Relaxed structures from a DFT study of an N vacancy near the interface of SiO2 on Si3N4

They can include metastable forms and reference structures, such as a clean host or a free molecule. Learned potentials proposed many of the starting structures, and made any amorphous part.

A periodic cell (H22N161O150Si194, charge +1), relaxed in HSE06:
527
Lattice="11.3 11.3 0 -11.3 11.3 0 0.0291 0.0511 25.4063" pbc="T T T"
Si 1.03 7.947 0.01
O -5.002 10.172 0.138
O 6.301 10.157 0.146
Si -4.447 8.649 0.238
Si 6.859 8.637 0.278
Si 3.199 9.729 0.332
Si -8.094 9.76 0.308
O -0.807 10.592 0.323
O 10.482 10.607 0.341
N 1.786 17.804 0.345
O -2.294 5.895 0.355
N 1.796 6.502 0.414
N -0.598 7.878 0.448
O -2.294 17.208 0.365
N -0.587 19.19 0.445
Si -1.667 2.278 0.708
Si -1.671 13.576 0.694
O 4.991 5.947 0.84
N -7.115 8.399 0.812
O 4.982 17.25 0.78
N 4.191 8.391 0.867
N 1.664 9.267 0.916
N 1.668 20.597 0.881
O -0.228 2.984 0.995
O -0.225 14.273 0.96
Si 1.148 2.062 1.089
N -7.529 11.177 1.089
N 3.761 11.165 1.074
Si 1.146 13.349 1.054
Si -5.178 16.121 1.107
Si 6.113 16.126 1.061
N -3.017 3.114 1.277
Si -5.797 10.939 1.28
Si 5.497 10.944 1.264
N -3.006 14.416 1.292
Si 3.466 15.165 1.308
Si 3.466 3.877 1.397
Si -1.3 6.615 1.405
Si -1.296 17.931 1.408
N -5.039 12.366 1.622
N 6.249 12.377 1.581
O 2.54 2.583 1.721
O 2.549 13.873 1.665
N 5.074 14.846 1.704
N -4.686 7.989 1.827
N -2.036 12.193 1.827
N 9.256 12.199 1.845
N -6.218 14.847 1.764
N 6.619 7.992 1.88
Si -0.683 11.143 1.874
Si 10.614 11.154 1.895
N -0.1 5.522 2.01
Si 1.515 6.172 2.039
N -0.097 16.827 2
Si 1.516 17.466 1.963
Si -3.527 12.917 2.073
Si 7.758 12.917 2.059
N 0.672 0.91 2.232
N 0.681 12.196 2.204
N 2.706 16.295 2.325
N 2.711 5.011 2.422
N -4.207 5.3 2.413
Si -6.276 8.448 2.373
Si 5.039 8.474 2.428
N -4.182 16.602 2.448
Si 1.28 9.198 2.608
Si 1.301 20.523 2.577
Si -5.778 13.482 2.733
Si 5.504 13.49 2.689
Si -3.289 3.908 2.788
N -6.099 10.088 2.799
N 5.213 10.125 2.798
Si -3.259 15.209 2.806
Si -3.924 6.937 2.938
N -2.17 7.103 2.888
N -0.334 9.801 2.867
Si -7.544 11.057 2.882
Si 3.745 11.053 2.857
N -2.148 18.421 2.906
H -1.026 20.375 2.942
N -0.32 21.098 2.866
H -1.048 9.088 2.968
Si -3.904 18.237 2.985
N 1.468 18.871 3.08
N 1.423 7.563 3.181
Si -0.343 4.585 3.428
N -4.216 13.861 3.418
N 7.051 13.862 3.397
Si -0.311 15.915 3.44
N -8.912 10.212 3.509
N 2.393 10.195 3.498
H 3.612 18.224 3.469
N -6.994 12.604 3.644
N 4.284 12.603 3.601
N -1.83 3.82 3.715
H 3.472 7.272 3.687
N -6.898 7.51 3.688
N 0.887 14.723 3.735
N -1.794 15.139 3.728
Si 0.718 1.711 3.846
N 0.883 3.446 3.785
N 4.407 7.632 3.809
Si 0.714 12.989 3.814
Si 2.375 15.57 3.828
Si 2.361 4.315 3.933
H -1.578 1.821 4.073
H -1.575 13.117 4.078
N -0.819 12.563 4.446
N -0.824 1.282 4.465
Si -1.69 6.67 4.507
Si -1.629 18.004 4.523
N -0.207 5.914 4.63
N -4.476 7.382 4.575
N 6.844 7.395 4.629
N -0.124 17.286 4.634
N 2.424 16.99 4.721
Si 1.343 18.233 4.72
N 2.401 5.758 4.837
Si 1.193 6.897 4.867
N 1.96 12.423 4.904
N -9.328 12.464 4.919
N 3.436 3.583 5.05
Si 3.491 13.204 5.042
N 3.428 14.854 4.963
N -2.915 5.513 5.09
Si -9.384 10.734 5.097
Si 1.932 10.681 5.091
Si -7.771 13.202 5.115
N -2.855 16.839 5.094
Si -6.058 7.209 5.151
H 7.402 13.721 5.181
H -3.863 13.753 5.185
Si 5.271 7.323 5.251
Si -2.292 3.987 5.431
Si -2.25 15.306 5.443
N 0.369 10.36 5.667
N 0.357 21.71 5.675
N -2.036 7.727 5.841
Si -0.995 11.568 5.757
Si 10.309 11.586 5.779
Si -3.53 6.817 5.912
N -3.218 13.997 5.947
N 8.048 13.97 5.94
Si 3.309 16.302 5.946
Si -3.475 18.12 5.939
N -1.989 19.037 5.866
Si 3.35 5.047 6.008
H 5.583 10.83 6.037
N 4.878 16.953 6.016
N 4.885 5.774 6.085
N -8.219 10.144 6.243
N 3.128 10.085 6.221
N 1.863 18.997 6.215
H -0.502 4.985 6.345
N -2.355 10.645 6.258
N 8.971 10.62 6.282
H -5.737 10.67 6.408
H -0.44 16.296 6.354
N -1.168 4.284 6.643
N -6.231 8.267 6.552
N 4.153 12.896 6.636
N -1.112 15.597 6.645
N 5.319 8.396 6.71
Si 4.358 11.232 6.72
N -7.108 12.839 6.68
Si -7.939 8.522 6.797
Si -2.008 9.044 6.873
Si -1.906 20.336 6.915
Si -7.005 11.133 6.962
N -0.552 0.837 7.318
N -0.545 12.117 7.294
N 2.318 5.221 7.407
N -4.296 6.533 7.396
Si 3.875 8.987 7.365
Si 0.368 10.611 7.365
N 2.288 16.463 7.362
Si 5.798 16.549 7.428
Si -5.463 16.564 7.446
N -4.199 17.79 7.448
Si 0.401 21.944 7.379
Si 7.476 13.742 7.53
Si -3.814 13.773 7.532
Si 1.754 6.838 7.626
N -5.221 14.836 7.63
N -3.595 9.14 7.725
Si -3.303 10.874 7.735
N 6.07 14.801 7.675
Si 1.841 18.087 7.738
Si -4.969 8.119 7.843
Si 8.078 10.843 7.762
N 6.82 12.071 7.847
N 7.867 9.097 7.858
N -0.518 9.25 7.929
N -4.482 12.156 7.904
Si 6.526 8.069 7.965
N -0.463 20.576 7.953
N 1.659 11.497 8.104
Si -6.618 13.85 8.076
Si 4.663 13.833 8.061
N 0.591 3.171 8.243
Si -1.055 3.783 8.229
N 3.165 7.707 8.223
N -9.647 11.526 8.153
Si -1.028 15.083 8.233
N 0.609 14.439 8.256
N 3.178 18.982 8.322
Si 0.54 1.504 8.409
N 4.272 10.565 8.435
Si 0.543 12.779 8.386
N -2.379 2.692 8.499
N -2.349 13.995 8.486
Si 1.959 4.079 8.628
Si 1.972 15.363 8.623
N -7.069 10.843 8.689
N 4.925 5.518 8.849
N 4.913 16.826 8.842
N 0.618 6.949 8.946
N -8.026 14.402 8.87
N 3.292 14.403 8.886
N 0.607 18.24 8.948
Si 5.701 11.515 9.106
N -2.403 11.14 9.172
N 8.906 11.179 9.212
Si -5.622 11.669 9.222
Si 0.236 8.584 9.296
Si 0.29 19.897 9.313
Si 4.294 6.971 9.425
Si 2.556 10.939 9.406
Si -8.684 10.973 9.436
Si 4.312 18.304 9.432
N -5.668 8.134 9.455
N 5.634 8.098 9.492
N -1.077 4.852 9.57
Si -1.881 12.741 9.565
Si 9.419 12.774 9.609
N 4.981 12.934 9.564
N -1.054 16.137 9.584
H -6.035 16.258 9.621
H 5.289 16.28 9.607
N -6.197 13.16 9.688
N 1.71 9.517 9.848
N -0.194 12.537 9.946
N 1.728 20.847 9.873
N -0.196 1.296 9.976
H -1.963 4.937 10.045
H -1.913 16.135 10.111
N 1.693 4.802 10.175
Si 0.249 5.725 10.198
N 1.723 16.113 10.158
Si 0.265 17.029 10.204
N -4.82 10.641 10.279
N 6.479 10.585 10.259
Si 3.563 13.545 10.382
Si -7.726 13.599 10.403
N 2.426 12.24 10.627
Si -3.235 11.162 10.662
Si 8.049 11.178 10.681
N -8.874 12.296 10.666
Si -5.417 9.131 10.831
N -0.384 8.681 10.884
Si 5.891 9.095 10.877
N -0.359 19.975 10.897
N 3.838 6.481 11.009
H -2.49 7.046 11.015
N -2.846 12.861 10.958
N 8.432 12.877 10.993
N 3.886 17.772 11.022
H -2.468 18.342 11.034
Si 2.955 16.296 11.331
Si 0.667 0.857 11.372
Si 2.913 5.001 11.352
Si 0.633 12.128 11.364
Si 1.187 9.192 11.46
Si 1.207 20.507 11.471
N 3.703 14.73 11.673
N -7.624 14.772 11.704
N -0.129 6.251 11.828
Si -1.324 7.536 11.762
N -0.108 17.54 11.838
Si -1.296 18.834 11.772
O -4.231 8.739 11.902
O 7.072 8.718 11.942
N 4.48 9.149 11.905
N -6.81 9.157 11.9
N -2.582 10.749 12.219
N 8.711 10.747 12.225
Si -7.511 7.619 12.307
Si 3.768 7.615 12.311
N -10.327 10.675 12.271
N 0.968 10.659 12.259
N 2.045 8.001 12.39
N 2.066 19.297 12.391
Si -2.215 12.46 12.475
Si 9.093 12.458 12.498
N -0.505 1.576 12.597
N -0.504 12.875 12.577
O 2.233 5.412 12.779
O 2.261 16.689 12.759
Si 1.151 6.608 12.932
O -5.686 16.028 12.927
O 5.601 16.021 12.926
Si 1.186 17.895 12.927
Si -3.849 9.928 12.99
Si 7.461 9.923 13.011
N 6.106 11.041 13.012
N -5.197 11.051 13.013
Si 4.537 14.807 13.242
N -1.687 8.158 13.31
Si -6.67 10.229 13.301
Si 4.63 10.224 13.308
Si -6.765 14.825 13.25
N -1.678 19.455 13.322
H -1.117 8.971 13.519
O -8.014 11.114 13.507
O 3.284 11.109 13.492
H -1.087 20.248 13.549
O -3.256 12.937 13.646
O -5.886 13.528 13.574
O 5.424 13.517 13.574
N -6.628 7.039 13.742
N 4.666 7.035 13.736
O 8.052 12.915 13.68
Si -9.574 10.742 13.795
Si 1.726 10.735 13.785
Si -5.281 5.944 13.906
O -3.836 6.738 13.875
Si -4.783 12.434 13.937
Si 6.52 12.422 13.949
Si -5.277 17.246 13.912
O -3.835 18.041 13.894
Si 0.127 1.871 14.137
Si 0.121 13.17 14.123
O 1.19 3.075 14.195
O 1.173 14.383 14.196
O 0.837 6.889 14.505
Si -2.886 7.929 14.512
O 0.87 18.171 14.503
Si -2.876 19.227 14.525
O 3.603 3.725 14.604
N -3.721 9.432 14.637
O -10.354 11.86 14.621
O 0.949 11.863 14.596
O 3.597 15.002 14.589
O 1.54 9.418 14.665
N 7.581 9.43 14.656
O 1.537 20.714 14.662
N -6.434 9.534 14.881
N 4.861 9.527 14.883
O -1.041 2.142 15.194
Si -6.762 7.908 15.232
Si 4.528 7.9 15.231
O -1.053 13.418 15.178
O -5.088 5.146 15.312
O -5.096 16.445 15.317
Si 2.249 3.286 15.419
O -4.893 11.822 15.448
Si 2.243 14.583 15.413
Si 1.543 8.018 15.455
O 6.39 11.809 15.457
Si 1.554 19.315 15.452
Si -5.005 10.186 15.621
Si 6.29 10.173 15.635
O 3.06 7.609 15.811
O 3.072 18.921 15.823
O -2.182 7.751 15.95
O -2.174 19.058 15.964
O 2.416 13.172 16.243
O -5.641 7.39 16.308
O 5.647 7.385 16.309
O -8.874 13.177 16.252
O 1.539 4.37 16.445
O 1.548 15.673 16.444
Si -4.952 5.957 16.701
Si -4.956 17.256 16.707
Si -1.055 1.989 16.796
O -0.776 5.807 16.832
Si -1.056 13.28 16.782
O -0.78 17.102 16.829
O 0.841 8.245 16.878
O 0.839 19.544 16.871
Si -1.991 6.788 17.233
O -5.148 9.969 17.23
O 6.141 9.954 17.242
O -2.547 12.861 17.16
O 8.755 12.855 17.162
Si -1.989 18.086 17.24
O 0.092 0.972 17.277
O -3.461 6.086 17.323
O 0.088 12.257 17.261
O -3.463 17.39 17.321
Si 0.223 4.668 17.392
Si -9.603 12.202 17.384
Si 1.693 12.197 17.377
Si 0.226 15.967 17.386
O -0.718 3.376 17.509
O -9.335 10.58 17.491
O 1.973 10.577 17.488
O -0.703 14.666 17.486
O -5.815 16.424 17.746
O 5.481 16.424 17.734
Si 1.226 9.255 18.103
Si 1.217 20.554 18.097
O -6.609 14.107 18.418
O 4.683 14.099 18.388
Si 7.975 13.087 18.547
Si -5.46 10.777 18.609
Si 5.834 10.768 18.619
Si -3.318 13.091 18.551
O 7.275 14.546 18.597
O -4.014 14.553 18.611
O -1.641 7.515 18.651
O -0.204 9.694 18.729
O -4.452 12 18.694
O 6.846 11.99 18.69
O -9.028 12.878 18.74
O 2.267 12.875 18.732
Si 5.805 15.214 18.739
O -1.641 18.804 18.663
O -0.214 20.985 18.73
O -6.91 11.475 18.762
O 4.385 11.47 18.766
Si -5.484 15.221 18.758
O 0.609 5.076 18.89
O 0.596 16.376 18.888
Si 3.829 12.947 19.14
O 2.101 8.408 19.199
Si -7.467 12.948 19.154
O 2.095 19.707 19.19
Si -1.322 8.847 19.542
Si -1.325 20.138 19.554
O -2.238 12.792 19.705
O 9.048 12.796 19.709
O -2.737 9.579 19.771
O 8.554 9.559 19.793
O -5.261 9.842 19.922
O 6.033 9.839 19.935
O 3.836 6.573 20.218
O 5.741 15.942 20.171
O -5.539 15.957 20.187
O 3.834 17.88 20.216
Si 0.74 4.967 20.493
Si 2.501 7.472 20.483
Si 0.733 16.273 20.491
Si 2.498 18.78 20.476
O 1.84 3.811 20.743
O -7.39 13.399 20.702
O 3.915 13.412 20.682
O 1.835 15.117 20.729
Si -3.93 9.849 20.849
O 1.307 6.44 20.911
Si 7.361 9.843 20.868
O 1.306 17.745 20.907
O -0.698 8.75 21.049
Si 4.84 5.627 21.093
Si 4.837 16.925 21.079
O -0.697 20.048 21.061
Si -2.328 12.292 21.24
Si 8.963 12.291 21.242
O -0.65 4.547 21.273
O -0.657 15.857 21.276
Si 3.134 3.248 21.529
O -3.634 11.331 21.486
O 7.658 11.331 21.492
Si 3.13 14.553 21.511
O -1.063 11.363 21.619
O 10.227 11.361 21.611
O 2.859 8.444 21.739
O 2.857 19.767 21.721
O -2.332 2.407 22.031
O 4.001 4.547 21.963
O -5.511 6.542 21.982
O 5.77 6.553 22.009
O -4.039 8.722 22.005
O 7.241 8.728 22.037
O -2.342 13.712 22.023
O 3.993 15.851 21.956
Si -0.47 9.955 22.141
Si -0.475 21.261 22.146
Si -1.262 3.561 22.448
O 1.106 10.25 22.39
O -10.2 10.277 22.375
Si -1.275 14.867 22.446
O 2.652 13.784 22.823
Si -4.498 7.419 22.873
Si 6.788 7.421 22.903
O -8.638 13.794 22.853
O -0.013 2.716 23.007
Si -9.127 9.223 22.964
Si 2.17 9.189 22.985
O -0.03 14.01 22.993
O -3.217 6.51 23.282
O -3.23 17.806 23.297
O -1.183 9.455 23.499
O -1.189 20.777 23.511
Si 1.4 2.976 23.703
O -1.99 4.341 23.67
Si 1.391 14.269 23.673
O -2.002 15.64 23.676
O 1.433 15.948 23.744
O 1.446 4.652 23.791
O 1.259 8.135 23.824
O 1.258 19.47 23.797
O 3.657 17.879 24.003
O 3.661 6.567 24.062
O -8.096 9.847 24.063
O 3.2 9.805 24.09
Si -2.978 5.375 24.423
N -5.203 7.812 24.388
N 6.1 7.794 24.433
Si -2.985 16.675 24.441
Si 2.524 5.532 24.64
Si 2.521 16.837 24.572
H -1.722 1.841 24.742
H -1.754 13.145 24.727
O 1.481 1.928 24.937
O 1.477 13.214 24.902
O -4.392 4.786 25.005
O -4.393 16.087 25.041
Si -6.611 7.196 25.128
Si -1.354 9.273 25.088
Si -1.356 20.587 25.102
Si 4.694 7.185 25.184
O 3.336 15.568 25.17
O 3.33 4.273 25.256
O -2.872 8.898 25.36
O 8.433 8.891 25.395
Si 1.064 19.32 25.387
